Relaxed structures: P-4m2 HgCdTe2(100) [zincblende (110)] on Pnnm InS(100)

4 cells of HgCdTe2(100) on 3 of InS(100), with [02-1] along [01-1]; the film is strained by +4.9% and +0.1% in the plane and −2.1% along its normal. The learned potential PET-MAD placed the film on the substrate, for up to three pairs of terminations. DFT then relaxed up to 6 Å on each side of the interface, with the rest of the substrate held and the rest of the film rigid, and the same atoms of each slab alone.

The interface (20 Cd, 20 Hg, 60 In, 60 S and 40 Te atoms), relaxed in r2SCAN+rVV10:
200
Lattice="3.9544 10.6999 0 -11.8632 0 0 0 0 60.48" pbc="T T F"
S -7.904 6.6 6.639
S -3.95 6.6 6.639
S 0.004 6.6 6.639
In -5.927 6.918 7.973
In -1.973 6.918 7.973
In 1.982 6.918 7.973
S -5.928 9.19 9.124
S -1.973 9.19 9.124
S 1.981 9.19 9.124
In -9.892 4.712 9.838
In -5.937 4.712 9.838
In -1.983 4.712 9.838
In -7.905 9.355 10.681
In -3.951 9.355 10.681
In 0.004 9.355 10.681
S -7.915 3.404 10.843
S -3.96 3.404 10.843
S -0.006 3.404 10.843
S -7.904 6.921 11.5
S -3.949 6.921 11.5
S 0.005 6.921 11.5
In -7.91 1.146 11.978
In -3.955 1.146 11.978
In -0.001 1.146 11.978
In -5.926 6.64 13.111
In -1.972 6.64 13.111
In 1.982 6.64 13.111
S -9.886 1.636 13.541
S -5.932 1.636 13.541
S -1.977 1.636 13.541
S -5.932 9.064 13.71
S -1.977 9.064 13.71
S 1.977 9.064 13.71
In -9.886 4.075 14.185
In -5.932 4.075 14.185
In -1.977 4.075 14.185
In -7.909 9.425 15.309
In -3.954 9.425 15.309
In 0 9.425 15.309
S -7.909 3.714 15.784
S -3.954 3.714 15.784
S 0 3.714 15.784
S -7.909 6.986 15.954
S -3.954 6.986 15.954
S 0 6.986 15.954
In -7.909 1.275 16.429
In -3.954 1.275 16.429
In 0 1.275 16.429
In -5.932 6.625 17.553
In -1.977 6.625 17.553
In 1.977 6.625 17.553
S -9.886 1.636 18.028
S -5.932 1.636 18.028
S -1.977 1.636 18.028
S -5.932 9.064 18.197
S -1.977 9.064 18.197
S 1.977 9.064 18.197
In -9.886 4.075 18.673
In -5.932 4.075 18.673
In -1.977 4.075 18.673
In -7.909 9.425 19.797
In -3.954 9.425 19.797
In 0 9.425 19.797
S -7.909 3.714 20.272
S -3.954 3.714 20.272
S 0 3.714 20.272
S -7.909 6.986 20.441
S -3.954 6.986 20.441
S 0 6.986 20.441
In -7.909 1.275 20.917
In -3.954 1.275 20.917
In 0 1.275 20.917
In -5.932 6.625 22.04
In -1.977 6.625 22.04
In 1.977 6.625 22.04
S -9.886 1.636 22.516
S -5.932 1.636 22.516
S -1.977 1.636 22.516
S -5.932 9.064 22.685
S -1.977 9.064 22.685
S 1.977 9.064 22.685
In -9.886 4.075 23.16
In -5.932 4.075 23.16
In -1.977 4.075 23.16
In -7.909 9.425 24.284
In -3.954 9.425 24.284
In 0 9.425 24.284
S -7.911 3.738 24.738
S -3.953 3.729 24.728
S -0.002 3.731 24.728
S -7.851 7.024 25.06
S -0.03 7.035 25.085
S -3.964 7.079 25.208
In -7.924 1.276 25.396
In -3.95 1.306 25.371
In -0.005 1.306 25.383
In 2.005 6.506 26.595
In -5.972 6.452 26.7
In -1.948 6.478 26.672
S -5.918 1.527 26.961
S -9.914 1.619 26.974
S -1.979 1.564 26.969
S 2.057 8.865 27.49
In -2.024 3.95 27.806
In -5.959 3.922 27.877
In -9.873 4.017 27.928
In -3.969 9.719 27.938
S -1.839 8.043 28.608
In -0.068 9.734 28.572
S -6.065 7.996 28.663
In -7.743 9.789 28.724
S -7.91 3.781 29.444
S -0.062 3.77 29.399
S -3.952 3.693 29.455
In -8.09 1.198 30.114
In -3.949 1.292 30.136
In 0.06 1.417 30.293
S -1.971 0.437 31.378
S -5.918 0.856 31.627
S -9.932 1.702 31.837
Te -9.084 6.379 33.045
Te -1.298 4.003 33.142
Te -5.167 9.011 33.192
Cd -10.306 3.814 33.321
Cd -2.03 1.395 33.755
Cd -6.446 6.614 33.916
Te -5.057 0.878 33.998
Cd -2.623 9.107 34.203
Hg 2.026 7.57 35.443
Hg -6.075 10.322 35.54
Te -9.214 2.386 35.625
Hg -1.981 4.989 35.601
Te -5.031 5.04 35.72
Te 2.878 10.345 35.71
Te -0.969 7.633 35.82
Hg -6.453 2.627 35.869
Te -5.106 1.007 37.937
Cd -2.219 1.038 37.936
Cd -10.127 3.713 37.936
Te -1.152 3.682 37.937
Te -9.06 6.357 37.937
Cd -6.173 6.388 37.936
Te -5.106 9.032 37.937
Cd -2.219 9.063 37.936
Te -9.084 2.341 40.193
Hg -6.207 2.357 40.195
Te -5.129 5.016 40.193
Hg -2.253 5.032 40.195
Te -1.175 7.691 40.193
Hg 1.701 7.707 40.195
Hg -6.207 10.382 40.195
Te 2.78 10.366 40.193
Te -5.106 1.007 42.451
Cd -2.219 1.038 42.45
Cd -10.127 3.713 42.45
Te -1.152 3.682 42.451
Te -9.06 6.357 42.451
Cd -6.173 6.388 42.45
Te -5.106 9.032 42.451
Cd -2.219 9.063 42.45
Te -9.084 2.341 44.707
Hg -6.207 2.357 44.709
Te -5.129 5.016 44.707
Hg -2.253 5.032 44.709
Te -1.175 7.691 44.707
Hg 1.701 7.707 44.709
Hg -6.207 10.382 44.709
Te 2.78 10.366 44.707
Te -5.106 1.007 46.966
Cd -2.219 1.038 46.965
Cd -10.127 3.713 46.965
Te -1.152 3.682 46.966
Te -9.06 6.357 46.966
Cd -6.173 6.388 46.965
Te -5.106 9.032 46.966
Cd -2.219 9.063 46.965
Te -9.084 2.341 49.222
Hg -6.207 2.357 49.224
Te -5.129 5.016 49.222
Hg -2.253 5.032 49.224
Te -1.175 7.691 49.222
Hg 1.701 7.707 49.224
Hg -6.207 10.382 49.224
Te 2.78 10.366 49.222
Te -5.085 0.968 51.477
Cd -2.195 0.998 51.535
Te -1.13 3.643 51.477
Cd -10.104 3.673 51.535
Te -9.039 6.318 51.477
Cd -6.149 6.348 51.535
Te -5.085 8.993 51.477
Cd -2.195 9.023 51.535
Hg -10.491 0.001 53.157
Hg -6.536 2.676 53.157
Hg -2.582 5.351 53.157
Hg 1.372 8.026 53.157
Te -9.191 2.398 53.899
Te -5.237 5.073 53.899
Te -1.283 7.748 53.899
Te 2.672 10.423 53.899

The strained slab of P-4m2 HgCdTe2(100) [zincblende (110)] alone (20 Cd, 20 Hg and 40 Te atoms), relaxed in r2SCAN+rVV10:
80
Lattice="3.9544 10.6999 0 -11.8632 0 0 0 0 34.56" pbc="T T F"
Te -5.382 1.049 6.947
Te -1.427 3.727 6.948
Te -9.338 6.401 6.948
Te -5.382 9.078 6.947
Cd -2.703 1.338 7.724
Cd 1.251 4.011 7.724
Cd -6.657 6.69 7.726
Cd -2.702 9.36 7.723
Hg -6.306 2.284 9.297
Hg -2.352 4.958 9.298
Hg 1.601 7.631 9.298
Hg -6.307 10.305 9.296
Te -9.222 2.283 9.422
Te -5.266 4.96 9.424
Te -1.314 7.634 9.422
Te 2.64 10.308 9.422
Te -5.296 0.968 11.651
Cd -2.409 1 11.65
Te -1.342 3.643 11.651
Cd -10.318 3.674 11.65
Te -9.25 6.318 11.651
Cd -6.363 6.349 11.65
Te -5.296 8.993 11.651
Cd -2.409 9.024 11.65
Te -9.274 2.302 13.907
Hg -6.398 2.318 13.909
Te -5.319 4.977 13.907
Hg -2.443 4.993 13.909
Te -1.365 7.652 13.907
Hg 1.511 7.668 13.909
Hg -6.398 10.343 13.909
Te 2.589 10.327 13.907
Te -5.296 0.968 16.165
Cd -2.409 1 16.165
Te -1.342 3.643 16.165
Cd -10.318 3.674 16.165
Te -9.25 6.318 16.165
Cd -6.363 6.349 16.165
Te -5.296 8.993 16.165
Cd -2.409 9.024 16.165
Te -9.274 2.302 18.421
Hg -6.398 2.318 18.423
Te -5.319 4.977 18.421
Hg -2.443 4.993 18.423
Te -1.365 7.652 18.421
Hg 1.511 7.668 18.423
Hg -6.398 10.343 18.423
Te 2.589 10.327 18.421
Te -5.296 0.968 20.68
Cd -2.409 1 20.679
Te -1.342 3.643 20.68
Cd -10.318 3.674 20.679
Te -9.25 6.318 20.68
Cd -6.363 6.349 20.679
Te -5.296 8.993 20.68
Cd -2.409 9.024 20.679
Te -9.274 2.302 22.936
Hg -6.398 2.318 22.938
Te -5.319 4.977 22.936
Hg -2.443 4.993 22.938
Te -1.365 7.652 22.936
Hg 1.511 7.668 22.938
Hg -6.398 10.343 22.938
Te 2.589 10.327 22.936
Te -5.275 0.929 25.191
Cd -2.385 0.959 25.249
Cd -10.294 3.634 25.249
Te -1.32 3.604 25.191
Te -9.229 6.279 25.191
Cd -6.34 6.309 25.249
Te -5.275 8.954 25.191
Cd -2.385 8.984 25.249
Hg -6.726 2.637 26.871
Hg -2.772 5.312 26.871
Hg 1.182 7.987 26.871
Hg -6.726 10.662 26.871
Te -9.382 2.359 27.613
Te -5.427 5.034 27.613
Te -1.473 7.709 27.613
Te 2.482 10.384 27.613

The interface (20 Cd, 20 Hg, 60 In, 60 S and 40 Te atoms), relaxed in r2SCAN+rVV10:
200
Lattice="3.9544 10.6999 0 -11.8632 0 0 0 0 60.48" pbc="T T F"
S -7.904 6.6 6.612
S -3.95 6.6 6.612
S 0.004 6.6 6.612
In -5.927 6.918 7.946
In -1.973 6.918 7.946
In 1.982 6.918 7.946
S -5.928 9.19 9.097
S -1.973 9.19 9.097
S 1.981 9.19 9.097
In -9.892 4.712 9.811
In -5.937 4.712 9.811
In -1.983 4.712 9.811
In -7.905 9.355 10.654
In -3.951 9.355 10.654
In 0.004 9.355 10.654
S -7.915 3.404 10.816
S -3.96 3.404 10.816
S -0.006 3.404 10.816
S -7.904 6.921 11.473
S -3.949 6.921 11.473
S 0.005 6.921 11.473
In -7.91 1.146 11.951
In -3.955 1.146 11.951
In -0.001 1.146 11.951
In -5.926 6.64 13.084
In -1.972 6.64 13.084
In 1.982 6.64 13.084
S -9.886 1.636 13.514
S -5.932 1.636 13.514
S -1.977 1.636 13.514
S -5.932 9.064 13.683
S -1.977 9.064 13.683
S 1.977 9.064 13.683
In -9.886 4.075 14.158
In -5.932 4.075 14.158
In -1.977 4.075 14.158
In -7.909 9.425 15.282
In -3.954 9.425 15.282
In 0 9.425 15.282
S -7.909 3.714 15.757
S -3.954 3.714 15.757
S 0 3.714 15.757
S -7.909 6.986 15.927
S -3.954 6.986 15.927
S 0 6.986 15.927
In -7.909 1.275 16.402
In -3.954 1.275 16.402
In 0 1.275 16.402
In -5.932 6.625 17.526
In -1.977 6.625 17.526
In 1.977 6.625 17.526
S -9.886 1.636 18.001
S -5.932 1.636 18.001
S -1.977 1.636 18.001
S -5.932 9.064 18.17
S -1.977 9.064 18.17
S 1.977 9.064 18.17
In -9.886 4.075 18.646
In -5.932 4.075 18.646
In -1.977 4.075 18.646
In -7.909 9.425 19.77
In -3.954 9.425 19.77
In 0 9.425 19.77
S -7.909 3.714 20.245
S -3.954 3.714 20.245
S 0 3.714 20.245
S -7.909 6.986 20.414
S -3.954 6.986 20.414
S 0 6.986 20.414
In -7.909 1.275 20.89
In -3.954 1.275 20.89
In 0 1.275 20.89
In -5.932 6.625 22.013
In -1.977 6.625 22.013
In 1.977 6.625 22.013
S -9.886 1.636 22.489
S -5.932 1.636 22.489
S -1.977 1.636 22.489
S -5.932 9.064 22.658
S -1.977 9.064 22.658
S 1.977 9.064 22.658
In -9.886 4.075 23.134
In -5.932 4.075 23.134
In -1.977 4.075 23.134
In -7.909 9.425 24.257
In -3.954 9.425 24.257
In 0 9.425 24.257
S -7.911 3.725 24.703
S -3.956 3.737 24.712
S 0.005 3.727 24.704
S -7.936 7.047 25.066
S -3.95 7.048 25.074
S -0.018 7.087 25.192
In 0.014 1.3 25.34
In -7.903 1.3 25.366
In -3.964 1.27 25.371
In -5.945 6.535 26.627
In -2.044 6.466 26.668
In 2.011 6.524 26.655
S -1.951 1.517 26.936
S -9.886 1.564 26.948
S -5.948 1.619 26.953
S -5.977 8.865 27.613
In -9.88 3.972 27.706
In -2.008 3.93 27.802
In -5.905 4.012 27.905
In -0.066 9.709 27.897
S -2.162 8 28.639
S 2.076 8.045 28.639
In -8.094 9.813 28.683
In -3.857 9.775 28.71
S 0.043 3.798 29.324
S -3.932 3.72 29.398
S -7.969 3.771 29.36
In -4.086 1.127 30.159
In -7.86 1.409 30.236
In -0.01 1.458 30.174
S -9.914 0.477 31.344
S -1.94 2.037 31.708
S -6.026 1.742 31.823
Te -5.539 6.473 32.889
Te -9.522 4.083 33.007
Te -1.802 8.988 32.992
Hg -6.635 3.928 33.102
Te -1.411 0.662 33.63
Hg -9.728 1.522 33.795
Hg -2.922 6.551 33.795
Hg 0.768 9.12 33.801
Cd -6.467 7.546 35.304
Cd -2.469 10.384 35.395
Cd -2.761 2.345 35.547
Te -5.568 2.393 35.451
Te -1.507 4.908 35.52
Cd 1.421 5.027 35.46
Te 2.471 7.681 35.516
Te -5.371 10.251 35.605
Hg -10.517 1.02 37.746
Te -1.53 1.005 37.744
Te -9.439 3.68 37.744
Hg -6.562 3.696 37.746
Te -5.484 6.354 37.744
Hg -2.608 6.37 37.746
Te -1.53 9.03 37.744
Hg 1.346 9.046 37.746
Te -5.461 2.345 40.002
Cd -2.574 2.377 40.001
Te -1.507 5.02 40.002
Cd 1.381 5.052 40.001
Cd -6.528 7.727 40.001
Te 2.448 7.695 40.002
Te -5.461 10.37 40.002
Cd -2.574 10.402 40.001
Hg -10.517 1.02 42.26
Te -1.53 1.005 42.258
Te -9.439 3.68 42.258
Hg -6.562 3.696 42.26
Te -5.484 6.354 42.258
Hg -2.608 6.37 42.26
Te -1.53 9.03 42.258
Hg 1.346 9.046 42.26
Te -5.461 2.345 44.517
Cd -2.574 2.377 44.516
Te -1.507 5.02 44.517
Cd 1.381 5.052 44.516
Cd -6.528 7.727 44.516
Te 2.448 7.695 44.517
Te -5.461 10.37 44.517
Cd -2.574 10.402 44.516
Hg -10.517 1.02 46.775
Te -1.53 1.005 46.772
Te -9.439 3.68 46.772
Hg -6.562 3.696 46.775
Te -5.484 6.354 46.772
Hg -2.608 6.37 46.775
Te -1.53 9.03 46.772
Hg 1.346 9.046 46.775
Te -5.461 2.345 49.031
Cd -2.574 2.377 49.03
Te -1.507 5.02 49.031
Cd 1.381 5.052 49.03
Cd -6.528 7.727 49.03
Te 2.448 7.695 49.031
Te -5.461 10.37 49.031
Cd -2.574 10.402 49.03
Te -1.485 0.982 51.261
Te -9.394 3.656 51.261
Te -5.44 6.332 51.261
Te -1.485 9.006 51.261
Hg -10.441 0.975 51.39
Hg -6.487 3.65 51.39
Hg -2.533 6.325 51.39
Hg 1.422 9 51.39
Cd -6.817 0.037 52.966
Cd -2.862 2.712 52.966
Cd 1.092 5.387 52.966
Cd -6.817 8.062 52.966
Te -5.546 2.433 53.741
Te -1.591 5.108 53.741
Te 2.363 7.783 53.741
Te -5.546 10.458 53.741

The strained slab of P-4m2 HgCdTe2(100) [zincblende (110)] alone (20 Cd, 20 Hg and 40 Te atoms), relaxed in r2SCAN+rVV10:
80
Lattice="3.9544 10.6999 0 -11.8632 0 0 0 0 34.56" pbc="T T F"
Te -1.67 1.103 6.954
Te -9.578 3.777 6.954
Te -5.624 6.452 6.954
Te -1.67 9.127 6.954
Hg -10.879 1.415 7.722
Hg -6.924 4.09 7.723
Hg -2.97 6.765 7.723
Hg 0.985 9.44 7.723
Cd -2.608 2.367 9.294
Cd 1.347 5.042 9.294
Cd -6.562 7.716 9.294
Cd -2.608 10.392 9.294
Te -5.498 2.336 9.383
Te -1.543 5.011 9.383
Te 2.411 7.686 9.383
Te -5.498 10.361 9.383
Te -1.586 1.038 11.615
Hg -10.573 1.054 11.618
Te -9.495 3.713 11.615
Hg -6.619 3.729 11.618
Te -5.54 6.388 11.615
Hg -2.664 6.404 11.618
Te -1.586 9.063 11.615
Hg 1.29 9.079 11.618
Te -5.517 2.379 13.874
Cd -2.63 2.41 13.873
Te -1.563 5.054 13.874
Cd 1.325 5.085 13.873
Te 2.392 7.729 13.874
Cd -6.584 7.76 13.873
Te -5.517 10.404 13.874
Cd -2.63 10.435 13.873
Te -1.586 1.038 16.13
Hg -10.573 1.054 16.132
Te -9.495 3.713 16.13
Hg -6.619 3.729 16.132
Te -5.54 6.388 16.13
Hg -2.664 6.404 16.132
Te -1.586 9.063 16.13
Hg 1.29 9.079 16.132
Te -5.517 2.379 18.388
Cd -2.63 2.41 18.387
Te -1.563 5.054 18.388
Cd 1.325 5.085 18.387
Te 2.392 7.729 18.388
Cd -6.584 7.76 18.387
Te -5.517 10.404 18.388
Cd -2.63 10.435 18.387
Te -1.586 1.038 20.644
Hg -10.573 1.054 20.646
Te -9.495 3.713 20.644
Hg -6.619 3.729 20.646
Te -5.54 6.388 20.644
Hg -2.664 6.404 20.646
Te -1.586 9.063 20.644
Hg 1.29 9.079 20.646
Te -5.517 2.379 22.902
Cd -2.63 2.41 22.901
Te -1.563 5.054 22.902
Cd 1.325 5.085 22.901
Te 2.392 7.729 22.902
Cd -6.584 7.76 22.901
Te -5.517 10.404 22.902
Cd -2.63 10.435 22.901
Te -1.542 1.015 25.132
Te -9.45 3.69 25.132
Te -5.496 6.365 25.132
Te -1.542 9.04 25.132
Hg -10.498 1.008 25.261
Hg -6.543 3.683 25.261
Hg -2.589 6.358 25.261
Hg 1.366 9.033 25.261
Cd -6.873 0.07 26.837
Cd -2.919 2.745 26.837
Cd 1.036 5.42 26.837
Cd -6.873 8.095 26.837
Te -5.602 2.467 27.612
Te -1.648 5.142 27.612
Te 2.307 7.817 27.612
Te -5.602 10.492 27.612
